Relaxed point defects in Sr2Au6Ga3 (R-3c)

Each is one defect in a periodic cell, named by the atoms that it adds and removes. Nearby atoms may have rearranged, and its site needn't be the most stable one. Unless it was free, the lattice is the bulk crystal's, which may come from another functional.

One Sr vacancy (Au48Ga24Sr15), relaxed in r2SCAN:
87
Lattice="-8.469 -4.8896 7.3296 0 9.7791 7.3296 -8.469 4.8896 -7.3296" pbc="T T T"
Au -7.046 2.803 -3.368
Au -10.987 4.701 -3.368
Au -7.374 7.165 -3.368
Ga -9.274 3.459 -1.846
Ga -6.827 4.908 -1.846
Ga -9.306 6.302 -1.846
Sr -4.242 2.446 -1.691
Sr -12.698 2.45 -1.691
Sr -8.467 9.772 -1.691
Au -7.33 2.588 -0.309
Au -11.032 5.054 -0.309
Au -7.045 7.027 -0.309
Au -14.22 0.285 0.337
Au -5.702 0.295 0.319
Au -1.606 2.211 0.337
Au -10.129 2.275 0.313
Au -13.832 4.791 0.319
Au -5.375 4.759 0.313
Au -9.903 7.634 0.313
Au -5.873 9.583 0.319
Au -9.581 12.173 0.337
Sr -8.469 4.89 1.71
Ga -11.889 1.024 1.83
Ga -3.348 0.973 1.828
Ga -14.421 2.413 1.828
Ga -5.854 2.44 1.831
Ga -11.898 3.849 1.831
Ga -3.412 3.861 1.83
Ga -7.656 8.379 1.831
Ga -10.107 9.784 1.83
Ga -7.638 11.282 1.828
Sr -8.474 -0.003 1.967
Sr -12.703 7.34 1.967
Sr -4.229 7.331 1.967
Au -5.347 0.121 3.317
Au -13.874 0.151 3.311
Au -10.128 2.607 3.348
Au -1.663 2.577 3.311
Au -14.159 4.57 3.317
Au -5.663 4.594 3.348
Au -9.616 7.467 3.348
Au -5.9 9.977 3.317
Au -9.87 11.94 3.311
Au -7.025 -2.145 3.991
Au -11.048 -0.176 3.977
Au -7.318 2.319 3.981
Au -11.27 5.178 3.981
Au -2.793 5.189 3.977
Au -15.284 7.156 3.991
Au -6.818 7.171 3.981
Au -11.566 9.656 3.977
Au -3.099 9.658 3.991
Sr -12.725 2.432 5.353
Sr -4.213 2.433 5.353
Sr -8.469 9.804 5.353
Ga -9.321 -1.438 5.517
Ga -6.811 0.023 5.47
Ga -9.287 1.422 5.501
Ga -13.512 5.887 5.47
Ga -5.057 5.915 5.501
Ga -11.063 7.332 5.501
Ga -2.563 7.315 5.517
Ga -13.523 8.791 5.517
Ga -5.083 8.758 5.47
Sr -8.469 4.89 5.622
Au -7.291 -2.236 6.972
Au -11.062 0.169 6.995
Au -7.02 2.153 7.011
Au -11.564 5.003 7.011
Au -3.084 5.004 6.995
Au -15.229 7.432 6.972
Au -6.823 7.513 7.011
Au -11.261 9.495 6.995
Au -2.888 9.473 6.972
Au -9.884 2.741 7.657
Au -5.901 4.738 7.657
Au -9.622 7.19 7.657
Sr -8.491 0.005 9.035
Sr -4.228 7.313 9.035
Sr -12.688 7.351 9.035
Ga -7.639 3.466 9.172
Ga -10.117 4.883 9.172
Ga -7.651 6.32 9.172
Au -9.605 2.602 10.695
Au -5.92 5.05 10.695
Au -9.882 7.017 10.695
Sr -8.469 4.89 12.918

One Au vacancy (Au47Ga24Sr16), relaxed in r2SCAN:
87
Lattice="-8.469 -4.8896 7.3296 0 9.7791 7.3296 -8.469 4.8896 -7.3296" pbc="T T T"
Sr -8.468 4.892 -5.359
Au -11.036 4.7 -3.371
Au -7.022 2.73 -3.347
Au -7.331 7.205 -3.336
Ga -9.284 3.476 -1.854
Ga -6.837 4.896 -1.838
Sr -12.702 2.447 -1.71
Sr -4.232 2.451 -1.687
Ga -9.326 6.372 -1.72
Sr -8.501 9.753 -1.627
Au -7.322 2.588 -0.321
Au -11.06 5.142 -0.326
Au -7.16 7.067 -0.333
Au -14.137 0.292 0.31
Au -5.674 0.289 0.331
Au -10.129 2.3 0.303
Au -13.852 4.775 0.316
Au -5.397 4.796 0.313
Au -5.877 9.595 0.322
Au -9.613 12.115 0.315
Au -1.66 2.292 0.354
Sr -8.507 4.939 1.671
Ga -11.883 1.035 1.831
Ga -3.422 1.043 1.842
Ga -14.364 2.438 1.83
Ga -5.891 2.443 1.837
Ga -11.871 3.891 1.808
Ga -7.693 8.378 1.814
Ga -10.051 9.7 1.8
Ga -7.65 11.201 1.817
Ga -3.426 3.873 1.858
Sr -12.621 7.35 1.914
Sr -8.477 0 1.964
Sr -4.226 7.332 1.975
Au -13.847 0.124 3.334
Au -5.382 0.102 3.339
Au -10.133 2.615 3.33
Au -14.111 4.594 3.314
Au -5.7 4.612 3.313
Au -5.901 9.926 3.325
Au -9.895 11.902 3.322
Au -1.666 2.624 3.425
Au -9.604 7.497 3.357
Au -7.033 -2.17 3.977
Au -11.055 -0.161 3.997
Au -7.338 2.312 3.986
Au -11.236 5.205 3.962
Au -2.814 5.177 4.046
Au -15.28 7.137 3.984
Au -6.808 7.174 3.974
Au -11.552 9.664 3.976
Au -3.095 9.662 3.989
Sr -4.287 2.444 5.332
Sr -12.72 2.444 5.37
Sr -8.46 9.788 5.377
Ga -9.3 -1.42 5.506
Ga -6.839 -0.018 5.492
Ga -9.309 1.427 5.497
Ga -13.525 5.892 5.487
Ga -5.051 5.91 5.49
Ga -11.097 7.33 5.508
Ga -2.591 7.357 5.489
Ga -13.514 8.745 5.487
Ga -5.053 8.766 5.498
Sr -8.462 4.889 5.619
Au -7.337 -2.324 7.008
Au -11.057 0.173 7.031
Au -7.056 2.139 6.997
Au -11.551 5.011 6.996
Au -15.274 7.49 6.993
Au -6.803 7.492 7
Au -11.258 9.495 7.011
Au -2.8 9.492 7.024
Au -3.061 4.967 7.068
Au -5.877 4.697 7.628
Au -9.605 7.212 7.64
Au -9.905 2.743 7.659
Sr -12.703 7.333 9.03
Sr -4.218 7.307 9.022
Sr -8.477 -0.012 9.061
Ga -7.632 3.445 9.163
Ga -10.11 4.897 9.161
Ga -7.644 6.298 9.151
Au -5.883 5.025 10.649
Au -9.611 2.574 10.67
Au -9.905 7.042 10.677
Sr -8.462 4.884 12.694
